Orthorhombic RaPdO2 from first principles

The starting structure is a guess, made by putting other elements into another crystal's structure, with its cell estimated from like compounds, by learned potentials and a fit to DFT's volumes.

Method
HSE06: hybrid DFT (our DFT code), gave the structure
r2SCAN+rVV10: meta-GGA DFT (our DFT code), relaxed for itself

Computing times, on virtual CPUs of a shared AMD EPYC server
Method | k-points | One run
HSE06 (our DFT code) | 6×6×5 | 87 s on 6 CPUs
HSE06 (VASP) | 3×3×3 | not given
r2SCAN (our DFT code) | 6×6×5 | 59 s on 1 CPU
r2SCAN+rVV10 (our DFT code) | 6×6×5 | 36 s on 1 CPU
HLE17 (VASP) | 6×6×5 | not given
CAM-B3LYP+SOC (our DFT code) | 3×3×3 | 6.3 min on 8 CPUs
One run is the wall time to compute the 8-atom cell from scratch, at fixed geometry with those k-points, plus any analysis of its bands, orbitals and charges, which differs between methods. Semilocal runs correct the energies, forces and stresses of HSE06 (VASP) and CAM-B3LYP+SOC (our DFT code) for a coarse k-mesh, and a single run's time leaves them out.

Structure
The crystal is orthorhombic (Cmcm). Its primitive cell in extended XYZ format, in Å:
8
Lattice="2.9931 -4.6701 0 2.9931 4.6701 0 0 0 5.3465" pbc="T T T"
O 1.336 0.751 4.01
O 4.65 -0.751 1.337
O 1.336 -0.751 1.337
O 4.65 0.751 4.01
Pd 0 0 2.673
Pd 0 0 0
Ra 2.993 -1.439 4.01
Ra 2.993 1.439 1.337

Ra has 4 O at 2.75 to 2.82 Å; Pd has 4 O at 2.03 Å.

Properties
Property | Method and value
Formation energy (eV/atom) | HSE06 gives −1.607, r2SCAN+rVV10 gives −1.761

Stability
At 0 K, PBEsol in our DFT code finds it unstable against strain.